Relaxed structures from a DFT study of a neutral Sn atom on Si's site in H-covered Si(001)-2×1, strained by +1.5% in its plane

They can include metastable forms, forms that only their symmetry keeps from distorting, and reference structures, such as a clean host or a free molecule. Many lattices were held, and may come from another functional. Learned potentials proposed many of the starting structures, and made any amorphous part.

A slab (48 H, 223 Si and 1 Sn atoms), relaxed in r2SCAN+rVV10 with the first 64 atoms held:
272
Lattice="15.6054 0 0 0 15.6054 0 0 0 32.5" pbc="T T F"
H 1.144 1.951 6
H 2.758 1.951 6
H 5.045 1.951 6
H 6.659 1.951 6
H 8.946 1.951 6
H 10.56 1.951 6
H 12.848 1.951 6
H 14.462 1.951 6
H 1.144 5.852 6
H 2.758 5.852 6
H 5.045 5.852 6
H 6.659 5.852 6
H 8.946 5.852 6
H 10.56 5.852 6
H 12.848 5.852 6
H 14.462 5.852 6
H 1.144 9.753 6
H 2.758 9.753 6
H 5.045 9.753 6
H 6.659 9.753 6
H 8.946 9.753 6
H 10.56 9.753 6
H 12.848 9.753 6
H 14.462 9.753 6
H 1.144 13.655 6
H 2.758 13.655 6
H 5.045 13.655 6
H 6.659 13.655 6
H 8.946 13.655 6
H 10.56 13.655 6
H 12.848 13.655 6
H 14.462 13.655 6
Si 0 1.951 6.955
Si 3.901 1.951 6.955
Si 7.803 1.951 6.955
Si 11.704 1.951 6.955
Si 0 5.852 6.955
Si 3.901 5.852 6.955
Si 7.803 5.852 6.955
Si 11.704 5.852 6.955
Si 0 9.753 6.955
Si 3.901 9.753 6.955
Si 7.803 9.753 6.955
Si 11.704 9.753 6.955
Si 0 13.655 6.955
Si 3.901 13.655 6.955
Si 7.803 13.655 6.955
Si 11.704 13.655 6.955
Si 0 0 8.3
Si 3.901 0 8.3
Si 7.803 0 8.3
Si 11.704 0 8.3
Si 0 3.901 8.3
Si 3.901 3.901 8.3
Si 7.803 3.901 8.3
Si 11.704 3.901 8.3
Si 0 7.803 8.3
Si 3.901 7.803 8.3
Si 7.803 7.803 8.3
Si 11.704 7.803 8.3
Si 0 11.704 8.3
Si 3.901 11.704 8.3
Si 7.803 11.704 8.3
Si 11.704 11.704 8.3
Si 5.853 0 9.646
Si 9.753 -0.001 9.639
Si 1.95 3.901 9.638
Si 5.852 3.901 9.646
Si 9.754 3.901 9.64
Si 13.656 3.9 9.645
Si 1.95 7.804 9.637
Si 5.852 7.804 9.646
Si 9.754 7.803 9.64
Si 13.656 7.804 9.645
Si 1.949 11.709 9.634
Si 5.853 11.705 9.646
Si 9.753 11.704 9.639
Si 13.657 11.708 9.642
Si 1.949 15.601 9.634
Si 13.657 15.601 9.642
Si 1.945 1.944 10.969
Si 5.852 1.95 10.992
Si 9.755 1.95 10.98
Si 13.661 1.944 10.983
Si 1.949 5.853 10.977
Si 5.851 5.852 10.992
Si 9.755 5.852 10.98
Si 13.657 5.852 10.99
Si 1.945 9.761 10.969
Si 5.852 9.755 10.992
Si 9.755 9.755 10.98
Si 13.661 9.76 10.983
Si 1.951 13.655 10.98
Si 5.853 13.655 10.993
Si 9.754 13.654 10.981
Si 13.655 13.655 10.991
Si 0.008 1.947 12.325
Si 3.884 1.94 12.314
Si 11.708 1.941 12.315
Si 7.811 1.951 12.33
Si 0.008 5.852 12.328
Si 3.891 5.853 12.326
Si 7.81 5.852 12.327
Si 11.7 5.852 12.326
Si 0.009 9.756 12.325
Si 3.884 9.765 12.314
Si 7.811 9.753 12.33
Si 11.708 9.764 12.315
Si 0.008 13.654 12.327
Si 3.894 13.655 12.329
Si 7.811 13.654 12.33
Si 11.698 13.655 12.328
Si 3.874 3.885 13.649
Si 3.875 7.82 13.649
Si 0.013 -0.001 13.67
Si 3.891 0 13.67
Si 7.815 0 13.673
Si 11.697 -0.001 13.67
Si 0.012 3.898 13.668
Si 7.814 3.903 13.672
Si 11.71 3.886 13.651
Si 0.012 7.805 13.668
Si 7.814 7.8 13.672
Si 11.71 7.818 13.651
Si 0.013 11.705 13.671
Si 3.89 11.706 13.67
Si 7.815 11.703 13.673
Si 11.697 11.705 13.67
Si 1.952 -0.001 15.038
Si 5.852 0 14.991
Si 9.756 0 15.037
Si 13.658 -0.001 14.99
Si 1.949 3.899 15.036
Si 5.828 3.879 14.961
Si 9.778 3.883 15.01
Si 13.659 3.899 14.989
Si 1.949 7.805 15.036
Si 5.828 7.824 14.961
Si 9.779 7.822 15.01
Si 13.659 7.806 14.989
Si 1.952 11.705 15.038
Si 5.852 11.704 14.991
Si 9.756 11.704 15.038
Si 13.658 11.706 14.99
Si 5.713 5.852 16.224
Si 5.852 1.949 16.328
Si 13.659 1.95 16.323
Si 9.893 5.852 16.299
Si 13.679 5.852 16.323
Si 5.85 9.755 16.328
Si 13.659 9.756 16.323
Si 5.855 13.654 16.326
Si 13.659 13.656 16.324
Si 1.952 1.949 16.391
Si 9.759 1.95 16.394
Si 1.93 5.852 16.391
Si 1.951 9.754 16.391
Si 9.758 9.755 16.394
Si 1.954 13.655 16.393
Si 9.757 13.655 16.392
Si 3.938 1.946 17.703
Si 7.769 1.907 17.706
Si 11.746 1.947 17.7
Si 15.571 1.949 17.702
Si 3.9 5.852 17.699
Sn 7.766 5.852 17.711
Si 11.784 5.853 17.701
Si 15.571 5.852 17.706
Si 3.937 9.757 17.703
Si 7.768 9.796 17.706
Si 11.746 9.758 17.701
Si 15.571 9.755 17.702
Si 3.941 13.654 17.703
Si 7.77 13.654 17.703
Si 11.744 13.655 17.701
Si 15.572 13.655 17.703
Si 11.757 -0.001 19.046
Si 15.556 0 19.047
Si 3.954 3.897 19.045
Si 11.756 3.897 19.043
Si 15.557 3.898 19.047
Si 3.954 7.807 19.045
Si 11.757 7.808 19.043
Si 15.557 7.806 19.047
Si 3.952 11.706 19.049
Si 11.757 11.706 19.046
Si 15.557 11.704 19.047
Si 3.952 15.603 19.049
Si 7.755 11.726 19.054
Si 7.755 15.583 19.053
Si 7.752 3.755 19.15
Si 7.752 7.949 19.151
Si 1.954 3.897 20.285
Si 9.775 3.875 20.315
Si 1.954 7.806 20.285
Si 9.776 7.829 20.316
Si 1.951 11.705 20.285
Si 9.76 11.707 20.289
Si 1.951 15.604 20.285
Si 9.76 15.602 20.288
Si 5.832 3.872 20.53
Si 13.655 3.897 20.494
Si 5.832 7.832 20.53
Si 13.655 7.806 20.495
Si 5.85 11.707 20.501
Si 13.655 11.703 20.495
Si 5.85 15.601 20.5
Si 13.655 15.603 20.494
Si 1.955 1.946 21.592
Si 9.778 1.932 21.615
Si 1.953 5.852 21.583
Si 9.752 5.852 21.585
Si 1.955 9.757 21.592
Si 9.778 9.772 21.616
Si 1.948 13.654 21.59
Si 9.758 13.655 21.593
Si 5.838 1.931 21.91
Si 13.656 1.947 21.883
Si 5.855 5.852 21.881
Si 13.655 5.851 21.875
Si 5.838 9.773 21.911
Si 13.657 9.756 21.884
Si 5.849 13.655 21.888
Si 13.652 13.654 21.879
Si 0.124 1.948 23.084
Si 3.769 1.937 23.107
Si 7.93 1.944 23.093
Si 11.597 1.938 23.112
Si 0.124 5.851 23.079
Si 3.779 5.851 23.083
Si 7.928 5.852 23.086
Si 11.581 5.852 23.081
Si 0.125 9.754 23.084
Si 3.769 9.765 23.108
Si 7.93 9.76 23.093
Si 11.597 9.766 23.113
Si 0.117 13.654 23.083
Si 3.771 13.654 23.092
Si 7.929 13.655 23.088
Si 11.584 13.654 23.091
Si 0.743 3.902 24.279
Si 3.154 3.902 24.284
Si 8.551 3.9 24.282
Si 10.963 3.902 24.283
Si 0.743 7.801 24.279
Si 3.154 7.799 24.285
Si 8.551 7.804 24.282
Si 10.963 7.802 24.284
Si 0.732 11.707 24.285
Si 3.14 11.712 24.299
Si 8.552 11.708 24.293
Si 10.966 11.714 24.304
Si 0.731 15.601 24.285
Si 3.14 15.596 24.298
Si 8.552 15.601 24.293
Si 10.966 15.596 24.303
H 0.224 3.904 25.679
H 3.665 3.91 25.687
H 8.038 3.904 25.684
H 11.472 3.916 25.687
H 0.225 7.798 25.679
H 3.664 7.792 25.688
H 8.038 7.799 25.684
H 11.473 7.786 25.688
H 0.205 11.705 25.682
H 3.652 11.718 25.701
H 8.032 11.714 25.692
H 11.473 11.735 25.708
H 0.205 15.601 25.682
H 3.651 15.59 25.7
H 8.033 15.594 25.692
H 11.473 15.574 25.707

A slab (48 H, 223 Si and 1 Sn atoms), relaxed in r2SCAN+rVV10 with the first 64 atoms held:
272
Lattice="15.6054 0 0 0 15.6054 0 0 0 32.5" pbc="T T F"
H 1.144 1.951 6
H 2.758 1.951 6
H 5.045 1.951 6
H 6.659 1.951 6
H 8.946 1.951 6
H 10.56 1.951 6
H 12.848 1.951 6
H 14.462 1.951 6
H 1.144 5.852 6
H 2.758 5.852 6
H 5.045 5.852 6
H 6.659 5.852 6
H 8.946 5.852 6
H 10.56 5.852 6
H 12.848 5.852 6
H 14.462 5.852 6
H 1.144 9.753 6
H 2.758 9.753 6
H 5.045 9.753 6
H 6.659 9.753 6
H 8.946 9.753 6
H 10.56 9.753 6
H 12.848 9.753 6
H 14.462 9.753 6
H 1.144 13.655 6
H 2.758 13.655 6
H 5.045 13.655 6
H 6.659 13.655 6
H 8.946 13.655 6
H 10.56 13.655 6
H 12.848 13.655 6
H 14.462 13.655 6
Si 0 1.951 6.955
Si 3.901 1.951 6.955
Si 7.803 1.951 6.955
Si 11.704 1.951 6.955
Si 0 5.852 6.955
Si 3.901 5.852 6.955
Si 7.803 5.852 6.955
Si 11.704 5.852 6.955
Si 0 9.753 6.955
Si 3.901 9.753 6.955
Si 7.803 9.753 6.955
Si 11.704 9.753 6.955
Si 0 13.655 6.955
Si 3.901 13.655 6.955
Si 7.803 13.655 6.955
Si 11.704 13.655 6.955
Si 0 0 8.3
Si 3.901 0 8.3
Si 7.803 0 8.3
Si 11.704 0 8.3
Si 0 3.901 8.3
Si 3.901 3.901 8.3
Si 7.803 3.901 8.3
Si 11.704 3.901 8.3
Si 0 7.803 8.3
Si 3.901 7.803 8.3
Si 7.803 7.803 8.3
Si 11.704 7.803 8.3
Si 0 11.704 8.3
Si 3.901 11.704 8.3
Si 7.803 11.704 8.3
Si 11.704 11.704 8.3
Si 1.951 0 9.641
Si 5.851 0 9.646
Si 9.754 0 9.64
Si 13.655 0 9.647
Si 1.951 3.902 9.641
Si 5.843 3.887 9.634
Si 9.763 3.885 9.627
Si 13.654 3.902 9.648
Si 1.951 7.803 9.643
Si 5.854 7.803 9.647
Si 9.752 7.802 9.64
Si 13.654 7.803 9.649
Si 1.95 11.704 9.642
Si 5.843 11.719 9.634
Si 9.763 11.719 9.627
Si 13.654 11.703 9.648
Si 5.851 1.946 10.996
Si 9.755 1.946 10.985
Si 1.95 1.951 10.983
Si 13.655 1.951 10.993
Si 5.833 5.831 10.969
Si 9.772 5.83 10.956
Si 1.949 5.852 10.984
Si 13.654 5.852 10.996
Si 1.949 9.755 10.985
Si 5.833 9.775 10.968
Si 9.772 9.775 10.956
Si 13.654 9.753 10.996
Si 1.95 13.655 10.983
Si 5.851 13.659 10.996
Si 9.755 13.659 10.985
Si 13.655 13.655 10.994
Si 7.81 5.715 12.239
Si 7.81 9.89 12.239
Si 3.893 1.949 12.333
Si 7.81 1.929 12.336
Si 11.699 1.95 12.333
Si 0.007 1.951 12.332
Si 3.893 5.849 12.335
Si 0.006 5.852 12.335
Si 11.697 5.85 12.337
Si 0.006 9.753 12.335
Si 3.892 9.757 12.336
Si 11.697 9.755 12.337
Si 0.007 13.655 12.332
Si 3.893 13.657 12.333
Si 7.81 13.676 12.335
Si 11.699 13.656 12.333
Si 0.01 0 13.676
Si 3.889 0 13.678
Si 7.813 0 13.683
Si 11.695 0 13.677
Si 0.011 3.901 13.677
Si 3.887 3.899 13.677
Si 7.813 3.862 13.678
Si 11.697 3.899 13.677
Si 0.01 7.803 13.68
Si 3.848 7.803 13.68
Sn 7.817 7.803 13.689
Si 11.733 7.802 13.685
Si 0.01 11.705 13.677
Si 3.887 11.708 13.678
Si 7.813 11.743 13.678
Si 11.697 11.707 13.677
Si 1.949 0 15.044
Si 5.849 0 15
Si 9.756 0 15.046
Si 13.656 0.001 14.998
Si 1.949 3.901 15.046
Si 5.847 3.901 14.997
Si 9.758 3.902 15.044
Si 13.657 3.901 15
Si 13.676 7.802 15.005
Si 1.948 11.705 15.046
Si 5.847 11.704 14.997
Si 9.758 11.704 15.044
Si 13.656 11.706 14.999
Si 1.929 7.803 15.05
Si 5.707 7.802 15.101
Si 9.898 7.803 15.155
Si 5.849 1.951 16.334
Si 13.656 1.95 16.333
Si 13.657 5.848 16.338
Si 13.657 9.758 16.337
Si 5.849 13.654 16.334
Si 13.656 13.657 16.333
Si 1.949 1.95 16.399
Si 9.757 1.951 16.4
Si 1.948 5.849 16.405
Si 5.824 5.831 16.366
Si 9.78 5.829 16.437
Si 1.948 9.757 16.404
Si 5.825 9.774 16.366
Si 9.781 9.777 16.437
Si 1.949 13.656 16.399
Si 9.756 13.654 16.4
Si 3.934 1.95 17.712
Si 15.569 1.95 17.711
Si 7.766 1.951 17.707
Si 11.744 1.95 17.712
Si 3.92 5.833 17.739
Si 11.759 5.833 17.739
Si 15.569 5.848 17.715
Si 7.765 5.853 17.711
Si 3.919 9.772 17.738
Si 7.765 9.752 17.711
Si 11.759 9.774 17.739
Si 15.569 9.757 17.715
Si 3.934 13.655 17.712
Si 7.766 13.654 17.707
Si 11.743 13.657 17.712
Si 15.568 13.656 17.71
Si 3.948 0 19.055
Si 7.752 0 19.051
Si 11.756 0 19.055
Si 15.555 0 19.055
Si 3.938 3.887 19.075
Si 7.752 3.9 19.053
Si 11.766 3.887 19.075
Si 15.555 3.897 19.059
Si 3.946 7.803 19.06
Si 7.752 7.803 19.055
Si 11.759 7.803 19.059
Si 15.554 7.803 19.055
Si 3.938 11.718 19.075
Si 7.752 11.705 19.054
Si 11.766 11.72 19.075
Si 15.554 11.709 19.058
Si 1.948 0 20.294
Si 9.753 0 20.288
Si 1.941 3.892 20.307
Si 9.753 3.898 20.292
Si 1.946 7.803 20.297
Si 9.754 7.802 20.29
Si 1.941 11.713 20.307
Si 9.753 11.707 20.292
Si 5.851 0 20.5
Si 13.656 0 20.505
Si 5.851 3.898 20.504
Si 13.663 3.892 20.516
Si 5.851 7.803 20.503
Si 13.657 7.803 20.506
Si 5.851 11.707 20.504
Si 13.663 11.714 20.516
Si 1.944 1.943 21.607
Si 9.751 1.948 21.595
Si 1.947 5.851 21.599
Si 9.753 5.851 21.592
Si 1.947 9.755 21.599
Si 9.752 9.754 21.592
Si 1.943 13.662 21.607
Si 9.75 13.657 21.595
Si 5.851 1.949 21.887
Si 13.659 1.944 21.898
Si 5.851 5.852 21.886
Si 13.656 5.851 21.89
Si 5.851 9.755 21.887
Si 13.656 9.755 21.89
Si 5.851 13.657 21.888
Si 13.659 13.662 21.898
Si 0.122 1.944 23.109
Si 3.778 1.948 23.095
Si 7.924 1.949 23.092
Si 11.579 1.95 23.092
Si 0.122 5.852 23.098
Si 3.778 5.852 23.092
Si 7.925 5.853 23.089
Si 11.58 5.853 23.09
Si 0.121 9.753 23.098
Si 3.777 9.753 23.092
Si 7.925 9.755 23.089
Si 11.58 9.755 23.089
Si 0.122 13.661 23.109
Si 3.778 13.656 23.095
Si 7.924 13.657 23.093
Si 11.579 13.657 23.092
Si 0.75 0 24.31
Si 3.161 0 24.297
Si 8.546 0.001 24.292
Si 10.957 0.001 24.291
Si 0.746 3.901 24.294
Si 3.158 3.901 24.289
Si 8.546 3.902 24.286
Si 10.958 3.902 24.286
Si 0.745 7.802 24.293
Si 3.157 7.802 24.289
Si 8.547 7.804 24.285
Si 10.958 7.804 24.286
Si 0.745 11.704 24.294
Si 3.157 11.704 24.29
Si 8.546 11.705 24.287
Si 10.958 11.706 24.287
H 0.241 0 25.714
H 3.684 -0.001 25.695
H 8.031 -0.001 25.693
H 11.472 0 25.692
H 0.235 3.905 25.697
H 3.674 3.902 25.69
H 8.032 3.902 25.687
H 11.471 3.902 25.688
H 0.233 7.802 25.696
H 3.673 7.803 25.69
H 8.032 7.803 25.687
H 11.473 7.804 25.687
H 0.235 11.699 25.697
H 3.673 11.702 25.691
H 8.032 11.703 25.688
H 11.472 11.704 25.689
